Relaxed structures from a DFT study of B on Si's site next to Ge on Si's site in SiO2 (P3221)

They can include metastable forms, forms that only their symmetry keeps from distorting, and reference structures, such as a clean host or a free molecule. Many lattices were held, and may come from another functional. Learned potentials proposed many of the starting structures, and made any amorphous part.

A supercell with the defect (1 B, 1 Ge, 96 O and 46 Si atoms, charge +1, net moment 2 μB), relaxed in HSE06:
144
Lattice="-12.2981 4.2602 0 -2.4596 -12.7805 0 7.3788 4.2602 10.8321" pbc="T T T"
Si -3.579 -6.311 0.038
Si -1.165 -1.998 0.006
Si -8.521 2.252 0.02
O -4.576 -10.23 0.493
O -12.002 2.504 0.644
O -7.21 -6.044 0.738
O -2.184 -5.95 0.738
O -9.543 -1.738 0.653
O -4.626 -1.734 0.663
O -7.063 2.499 0.653
O -12.288 -6.04 0.772
O -1.985 -11.085 1.049
O -9.771 -6.704 0.967
O -4.688 -6.741 1.116
O -12.015 -2.491 1.127
O -7.089 -2.522 1.142
O -2.168 -2.489 1.167
O -9.539 1.785 1.177
O -4.58 1.794 1.161
Ge -3.591 -10.784 1.784
Si -11.088 -6.531 1.842
Si -6.116 -6.521 1.822
Si -1.138 -6.499 1.835
Si -8.532 -2.255 1.799
Si -3.625 -2.261 1.811
Si -11.003 2.007 1.81
Si -6.047 2.007 1.808
O -1.674 -7.9 2.432
O -4.148 -3.658 2.413
O -9.079 -3.628 2.446
O -1.642 0.481 2.398
O -11.522 -7.92 2.489
O -6.566 -7.921 2.471
O 0.782 -3.635 2.452
O -6.553 0.624 2.456
O -10.964 -5.377 2.939
O -6.01 -5.406 2.98
O -1.039 -5.428 3.027
O -3.563 -1.171 3.002
O -8.434 -1.137 2.956
O 1.353 -1.138 2.979
O -6.002 3.13 2.965
O -3.524 -9.641 3.052
Si -7.525 -8.518 3.621
Si -2.567 -8.48 3.644
Si -5.067 -4.257 3.596
Si -10.018 -4.24 3.602
Si -0.129 -4.249 3.633
Si -7.504 0.004 3.606
Si -2.605 -0.029 3.607
Si -10.008 4.238 3.653
O -8.456 -7.354 4.232
O -10.97 -3.109 4.237
O -5.994 -3.105 4.232
O -8.446 1.143 4.246
O -3.494 1.177 4.196
O -3.517 -7.352 4.276
O -1.095 -3.123 4.256
O 1.372 1.154 4.26
O -1.609 -9.101 4.778
O -9.102 -4.881 4.761
O -4.123 -4.851 4.761
O 0.819 -4.848 4.794
O -6.591 -0.615 4.786
O -1.68 -0.616 4.786
O -9.068 3.62 4.804
O -4.16 3.642 4.798
Si 1.294 -6.257 5.408
Si -8.54 -6.247 5.405
Si -3.61 -6.222 5.425
Si -6.06 -2.002 5.403
Si -1.15 -2.001 5.412
Si -8.526 2.235 5.429
Si -3.599 2.258 5.394
Si 1.33 2.283 5.421
O -9.526 -1.812 6.018
O 0.322 -1.769 6.018
O -2.147 2.528 6.027
O 2.794 2.501 6.044
O -7.09 -5.974 6.052
O -2.157 -5.987 6.07
O -4.609 -1.751 6.054
O -7.073 2.463 6.084
O -4.596 1.716 6.545
O -4.627 -6.696 6.585
O 0.299 -6.737 6.582
O -7.055 -2.527 6.568
O -2.142 -2.481 6.593
O 2.772 -2.533 6.591
O 0.317 1.808 6.579
O -7.061 6.007 6.571
Si -6.087 -6.459 7.218
Si -1.16 -6.506 7.225
Si -8.529 -2.31 7.173
Si 1.3 -2.272 7.194
Si -3.597 -2.212 7.217
Si -6.032 1.99 7.218
Si -1.15 2.041 7.196
Si 3.781 1.987 7.212
O 0.77 -3.647 7.84
O 3.242 0.604 7.826
O -1.673 0.656 7.823
O -1.678 -7.887 7.863
O -9.045 -3.664 7.863
O -4.126 -3.574 7.9
O -6.533 0.607 7.905
O -4.135 4.95 7.882
O 3.839 -5.42 8.319
O 1.349 -1.146 8.346
O -1.11 -5.391 8.389
O -6.017 -5.317 8.372
O -3.541 -1.091 8.375
O -5.946 3.117 8.365
O 3.846 3.092 8.385
O -1.109 3.151 8.362
Si 2.306 -8.535 9.022
Si -5.029 -4.244 9.032
Si -0.168 -4.246 9.006
Si -7.47 -0.106 8.982
Si 2.336 -0.049 8.987
Si -2.595 0.056 8.995
Si -5.058 4.288 9.026
Si -0.146 4.259 9.021
O 1.354 -7.391 9.643
O -1.091 -3.092 9.643
O 1.448 1.067 9.723
O -3.537 1.179 9.657
O -6.023 5.402 9.677
O -1.068 5.396 9.695
O -5.953 -3.088 9.779
O 4.046 -3.339 9.908
O -6.458 -0.963 10.022
O 3.322 -0.777 10.032
O -1.643 -0.564 10.141
O 0.792 3.589 10.146
O -4.128 -4.88 10.197
O 0.768 -4.867 10.162
O -4.121 3.679 10.19
O 5.705 3.651 10.194
Si 1.296 -6.252 10.783
B -6.067 -2.136 10.806
Si -1.215 -1.969 10.786
Si 1.316 2.23 10.83
Si -3.61 2.293 10.825
